Relaxed surfaces of W2Nd6O13CuCl5 (P-1)

Miller indices refer to the conventional cell with roughly a = 9.2 Å, b = 9.3 Å, c = 10.6 Å, alpha = 89.9°, beta = 90.2°, gamma = 119.8°. A slab's termination, or an adsorbate's site, needn't be the most stable one. Unless it was free, the lattice is the bulk crystal's, which may come from another functional.

A (100) slab (20 Cl, 4 Cu, 24 Nd, 52 O and 8 W atoms), relaxed in r2SCAN+rVV10:
108
Lattice="9.3306 0 0 0.0094 10.626 0 0 0 30.7578" pbc="T T F"
Cl 2.414 6.549 7.538
Cl 2.377 1.377 7.57
Cu 9.255 3.923 8.345
Cl 8.326 6.011 8.361
Cl 8.31 1.834 8.468
Nd 3.461 9.319 8.462
Nd 3.298 3.95 8.574
O 5.311 0.048 8.806
O 5.27 5.352 8.842
O 5.345 7.909 8.772
O 5.238 2.573 8.865
Cl 0.591 9.269 8.978
O 1.272 3.941 9.672
Nd 7.02 9.316 9.917
Nd 6.922 3.957 9.995
W 4.776 1.302 10.147
W 4.787 6.652 10.068
O 3.255 0.076 10.325
O 3.255 7.866 10.252
O 3.289 5.456 10.397
Nd 1.082 6.407 10.445
Nd 1.143 1.544 10.533
O 3.319 2.538 10.498
O 5.729 0.064 11.279
O 5.721 2.512 11.339
O 5.665 5.444 11.337
O 5.689 7.881 11.264
O 8.458 8.063 11.432
O 8.48 5.196 11.502
O 8.475 10.554 11.472
O 8.48 2.727 11.565
Nd 3.692 4.166 12.298
O 1.482 8.04 12.328
Nd 3.665 9.088 12.266
O 1.538 10.515 12.425
O 1.504 5.201 12.479
O 1.536 2.761 12.58
W 0.088 9.319 12.596
W 0.053 3.958 12.727
Nd 7.184 6.668 12.818
Nd 7.074 1.287 12.91
O 3.631 6.683 13.299
Cl 4.055 1.305 13.502
Cl 6.092 3.981 13.937
Cl 6.103 9.262 13.903
O 8.908 8.085 14.005
O 8.893 10.528 14.038
O 8.855 2.753 14.122
O 8.868 5.217 14.067
Nd 1.481 6.672 14.455
Nd 1.358 1.305 14.634
Cu 4.794 6.672 14.703
Cl 2.79 3.987 15.041
Cl 2.718 9.297 14.97
Cl 6.751 6.63 15.717
Cl 6.822 1.32 15.787
Cu 4.746 3.944 16.055
Nd 8.182 9.312 16.124
Nd 8.059 3.945 16.302
O 0.685 7.864 16.636
O 0.647 0.088 16.72
O 0.672 5.4 16.691
O 0.632 2.531 16.753
Cl 3.448 6.635 16.82
Cl 3.437 1.354 16.855
Cl 5.485 9.312 17.256
O 5.909 3.934 17.458
Nd 2.466 9.329 17.848
Nd 2.357 3.949 17.94
W 0.157 6.658 18.031
W 0.122 1.298 18.162
O 8.005 7.856 18.177
O 8.002 0.102 18.332
O 8.036 5.415 18.279
O 8.058 2.577 18.43
Nd 5.875 1.529 18.492
Nd 5.848 6.451 18.459
O 1.061 7.889 19.193
O 1.066 0.063 19.286
O 1.082 2.554 19.326
O 1.06 5.421 19.256
O 3.876 5.173 19.421
O 3.819 8.104 19.419
O 3.851 2.735 19.494
O 3.811 10.553 19.479
Nd 8.397 9.073 20.224
Nd 8.458 4.21 20.313
O 6.222 8.078 20.26
O 6.251 5.161 20.361
O 6.285 10.54 20.432
O 6.285 2.751 20.506
W 4.764 9.315 20.611
W 4.753 3.964 20.689
Nd 2.52 1.301 20.84
Nd 2.618 6.66 20.763
O 8.268 6.675 21.086
Cl 8.949 1.347 21.78
O 4.27 5.265 21.916
O 4.303 8.044 21.893
O 4.196 2.707 21.986
O 4.23 10.568 21.952
Nd 6.242 6.666 22.184
Nd 6.079 1.298 22.296
Cl 1.23 8.783 22.29
Cl 1.214 4.606 22.397
Cu 0.285 6.693 22.412
Cl 7.126 4.068 23.22
Cl 7.164 9.239 23.188

A (100) slab (20 Cl, 4 Cu, 24 Nd, 52 O and 8 W atoms), relaxed in r2SCAN+rVV10:
108
Lattice="9.3306 0 0 0.0094 10.626 0 0 0 32.1696" pbc="T T F"
Cl 2.887 3.929 7.491
Cl 7.014 1.397 8.311
Cu 4.679 4.375 8.472
Nd 8.038 3.958 9.222
Nd 8.225 9.483 9.197
O 0.542 5.422 9.37
O 0.625 7.982 9.385
O 0.707 0.121 9.549
Cl 3.611 1.335 9.597
O 0.646 2.6 9.557
O 5.992 4.822 9.592
Cl 3.344 6.729 9.588
Cl 5.458 9.197 9.722
Nd 2.417 3.984 10.442
Nd 2.481 9.375 10.588
W 0.17 6.684 10.68
W 0.191 1.391 10.881
O 7.946 7.876 10.891
O 8.016 0.109 11.105
O 7.963 2.602 11.123
O 8.02 5.481 11.064
Nd 5.762 6.529 11.194
Nd 5.861 1.298 11.389
O 1.113 5.444 11.874
O 1.058 7.909 11.909
O 1.159 0.131 11.986
O 1.135 2.611 12.005
O 3.939 2.743 12.22
O 3.911 5.177 12.182
O 3.883 8.089 12.232
O 3.935 10.531 12.261
Nd 8.477 4.225 12.962
Nd 8.448 9.073 12.969
O 6.259 5.196 13.147
O 6.263 8.047 13.135
O 6.305 10.495 13.209
O 6.296 2.757 13.255
W 4.811 3.956 13.416
Nd 2.541 6.628 13.443
W 4.832 9.274 13.413
Nd 2.5 1.323 13.578
O 8.427 6.622 13.989
Cl 8.82 1.322 14.177
Cl 1.523 4.003 14.616
Cl 1.544 9.249 14.583
O 4.276 2.741 14.8
O 4.297 5.217 14.758
O 4.327 8.049 14.788
O 4.313 10.521 14.799
Nd 6.25 6.637 15.19
Nd 6.141 1.306 15.334
Cu 0.23 6.645 15.419
Cl 7.559 3.978 15.734
Cl 7.536 9.271 15.704
Cl 2.182 6.629 16.435
Cl 2.205 1.337 16.466
Cu 0.18 3.962 16.751
Nd 3.6 9.301 16.836
Nd 3.491 3.971 16.979
O 5.427 0.086 17.371
O 5.414 2.558 17.382
O 5.444 5.39 17.412
O 5.464 7.866 17.37
Cl 8.197 1.359 17.587
Cl 8.217 6.604 17.554
Cl 0.92 9.285 17.993
O 1.314 3.985 18.18
Nd 7.241 9.285 18.592
Nd 7.199 3.98 18.727
W 4.909 1.334 18.757
W 4.929 6.651 18.754
O 3.445 7.85 18.914
O 3.435 0.112 18.961
O 3.478 2.561 19.035
O 3.482 5.411 19.022
Nd 1.293 1.534 19.201
Nd 1.263 6.382 19.207
O 5.805 0.076 19.909
O 5.858 2.518 19.937
O 5.801 7.864 19.95
O 5.829 5.43 19.987
O 8.606 7.996 20.164
O 8.581 10.476 20.184
O 8.683 2.698 20.261
O 8.627 5.164 20.296
Nd 3.88 9.309 20.78
Nd 3.979 4.079 20.976
O 1.778 8.005 21.047
O 1.72 5.126 21.105
O 1.724 10.499 21.064
O 1.795 2.732 21.279
W 0.219 9.216 21.288
W 0.24 3.923 21.489
Nd 7.26 1.233 21.581
Nd 7.324 6.624 21.728
Cl 4.283 1.41 22.448
Cl 6.396 3.878 22.581
O 3.749 5.785 22.577
O 9.095 8.007 22.613
Cl 6.129 9.272 22.573
O 9.034 10.487 22.621
O 9.116 2.626 22.784
O 9.198 5.185 22.799
Nd 1.703 6.649 22.948
Nd 1.515 1.124 22.972
Cu 5.062 6.232 23.697
Cl 2.727 9.21 23.858
Cl 6.854 6.679 24.679

A (010) slab (20 Cl, 4 Cu, 24 Nd, 52 O and 8 W atoms), relaxed in r2SCAN+rVV10:
108
Lattice="9.1865 0 0 0.0101 10.626 0 0 0 31.0317" pbc="T T F"
Cl 7.059 6.618 7.121
Cl 6.793 1.322 7.435
Cu 9.057 6.505 7.949
Nd 5.814 3.967 8.45
Nd 5.862 9.367 8.451
O 3.999 2.625 8.738
O 4.036 5.419 8.731
O 4.004 0.05 8.793
O 4.031 7.95 8.768
Cl 1.251 1.329 8.946
Cl 8.498 3.892 9.192
Cl 8.629 9.255 9.163
O 1.101 6.37 9.289
Nd 2.14 4.226 9.836
W 4.476 1.371 10.042
W 4.572 6.679 10.041
Nd 2.28 9.278 10.02
O 6.035 0.113 10.33
O 6.001 2.561 10.34
O 6.055 5.436 10.301
O 6.102 7.889 10.274
Nd 8.182 1.329 10.714
Nd 8.352 6.618 10.742
O 3.572 2.597 11.208
O 3.638 5.45 11.218
O 3.626 0.14 11.29
O 3.725 7.874 11.303
O 0.825 2.775 11.638
O 0.882 5.194 11.706
O 0.962 8.061 11.707
O 0.909 10.541 11.681
Nd 5.364 3.97 12.247
Nd 5.598 9.339 12.212
O 7.66 2.741 12.606
O 7.705 5.214 12.628
O 7.748 8.085 12.586
O 7.723 10.536 12.587
W 9.115 3.946 12.842
W 0.022 9.311 12.84
Nd 2.351 1.513 12.963
Nd 2.351 6.466 13.004
O 3.291 4.011 13.51
Cl 5.198 1.341 13.589
Cl 5.22 6.649 13.629
Cl 3.252 9.303 13.944
O 0.486 2.733 14.218
O 0.539 5.187 14.232
O 0.543 8.064 14.232
O 0.491 10.53 14.236
Nd 7.957 6.657 14.75
Nd 7.834 1.29 14.791
Cl 6.486 3.988 15.116
Cl 6.514 9.26 15.125
Cu 3.972 3.984 15.201
Cu 5.138 6.634 15.831
Cl 2.596 1.358 15.907
Cl 2.624 6.63 15.915
Nd 1.275 9.328 16.241
Nd 1.152 3.961 16.282
O 8.618 0.088 16.796
O 8.566 2.554 16.8
O 8.57 5.431 16.8
O 8.623 7.885 16.813
Cl 5.857 1.316 17.087
Cl 3.889 3.969 17.403
Cl 3.912 9.278 17.443
O 5.818 6.607 17.522
Nd 6.758 4.153 18.028
Nd 6.758 9.105 18.068
W 9.088 1.307 18.192
W 9.181 6.672 18.19
O 1.386 0.083 18.444
O 1.361 2.534 18.446
O 1.405 5.404 18.404
O 1.45 7.877 18.426
Nd 3.511 1.279 18.819
Nd 3.745 6.648 18.785
O 8.147 2.557 19.325
O 8.227 5.424 19.325
O 8.201 0.077 19.351
O 8.284 7.843 19.394
O 5.385 2.744 19.729
O 5.483 10.478 19.742
O 5.471 5.169 19.813
O 5.537 8.022 19.824
Nd 0.757 4 20.29
Nd 0.927 9.29 20.318
O 3.054 5.182 20.731
O 3.109 8.057 20.692
O 3.075 10.505 20.702
O 3.007 2.73 20.758
Nd 6.829 1.34 21.012
W 4.538 3.94 20.991
W 4.633 9.248 20.99
Nd 6.97 6.392 21.196
O 8.008 4.249 21.742
Cl 0.611 6.726 21.84
Cl 0.48 1.363 21.868
Cl 7.859 9.29 22.085
O 5.106 10.568 22.239
O 5.078 2.668 22.264
O 5.073 5.199 22.301
O 5.11 7.994 22.294
Nd 3.247 1.251 22.58
Nd 3.295 6.652 22.582
Cu 0.053 4.114 23.083
Cl 2.317 9.296 23.597
Cl 2.051 4 23.911

A (1-10) slab (20 Cl, 4 Cu, 24 Nd, 52 O and 8 W atoms), relaxed in r2SCAN+rVV10:
108
Lattice="9.2876 0 0 -0.0005 10.626 0 0 0 31.2917" pbc="T T F"
Cl 2.257 9.302 7.757
Cu 0.952 3.982 8.048
O 2.736 3.98 8.044
Nd 3.277 1.543 8.624
Cl 8.138 3.983 8.61
Nd 3.264 6.418 8.61
O 5.062 7.987 8.959
O 5.075 10.603 8.954
O 5.224 2.722 9.083
O 5.211 5.249 9.081
Cl 7.882 9.3 9.065
Cl 0.546 1.318 9.4
Cl 0.544 6.652 9.418
Nd 6.864 1.29 10.175
Nd 6.841 6.685 10.156
W 4.559 9.304 10.186
W 4.657 3.98 10.368
O 3.046 8.061 10.499
O 3.061 10.54 10.506
O 3.132 2.75 10.619
O 3.111 5.206 10.604
Nd 0.944 9.31 10.752
Nd 0.933 3.968 10.971
O 5.475 8.085 11.448
O 5.479 10.516 11.445
O 5.55 2.761 11.553
O 5.533 5.218 11.557
O 8.277 0.092 11.807
O 8.324 2.552 11.812
O 8.309 5.4 11.793
O 8.256 7.875 11.792
Nd 3.52 1.266 12.44
Nd 3.497 6.701 12.367
O 1.388 0.072 12.676
O 1.425 2.541 12.744
O 1.353 7.892 12.73
O 1.397 5.43 12.781
W 9.192 6.669 12.942
W 9.25 1.289 12.971
Nd 6.865 9.331 13.109
Nd 6.954 3.939 13.305
Cl 3.893 3.988 13.785
Cl 3.873 9.266 13.781
Cl 5.874 1.318 14.136
Cl 5.813 6.642 14.178
O 8.679 0.094 14.337
O 8.747 2.567 14.336
O 8.65 5.424 14.317
O 8.58 7.848 14.314
Nd 1.225 4.143 14.942
Nd 1.187 9.113 14.989
Cl 2.468 1.305 15.267
Cu 3.921 6.649 15.337
O 2.1 6.66 15.501
O 6.9 3.949 15.791
Cu 5.079 3.959 15.955
Cl 6.532 9.304 16.025
Nd 7.813 1.496 16.302
Nd 7.775 6.466 16.349
O 0.42 2.761 16.978
O 0.35 5.185 16.974
O 0.253 8.042 16.956
O 0.321 10.515 16.954
Cl 3.187 3.967 17.114
Cl 3.126 9.291 17.156
Cl 5.127 1.343 17.511
Cl 5.107 6.621 17.507
Nd 2.045 6.67 17.987
Nd 2.134 1.278 18.182
W 9.037 9.32 18.32
W 9.095 3.94 18.35
O 7.603 5.179 18.51
O 7.575 8.068 18.548
O 7.646 2.717 18.561
O 7.612 10.537 18.615
Nd 5.502 3.908 18.924
Nd 5.48 9.343 18.852
O 0.744 2.734 19.5
O 0.691 5.209 19.499
O 0.676 8.057 19.479
O 0.723 10.517 19.485
O 3.467 5.391 19.735
O 3.45 7.848 19.739
O 3.52 0.092 19.846
O 3.525 2.524 19.844
Nd 8.067 6.641 20.321
Nd 8.055 1.299 20.54
O 5.889 5.403 20.687
O 5.868 7.859 20.673
O 5.938 0.069 20.786
O 5.954 2.548 20.793
W 4.343 6.629 20.923
W 4.441 1.305 21.106
Nd 2.158 3.924 21.136
Nd 2.135 9.319 21.117
Cl 8.456 3.957 21.874
Cl 8.453 9.291 21.891
Cl 1.118 1.309 22.227
O 3.789 5.36 22.21
O 3.776 7.887 22.209
O 3.925 0.006 22.338
O 3.938 2.622 22.333
Nd 5.736 4.191 22.682
Cl 0.862 6.626 22.681
Nd 5.723 9.066 22.668
O 6.264 6.628 23.248
Cu 8.047 6.627 23.243
Cl 6.743 1.307 23.534
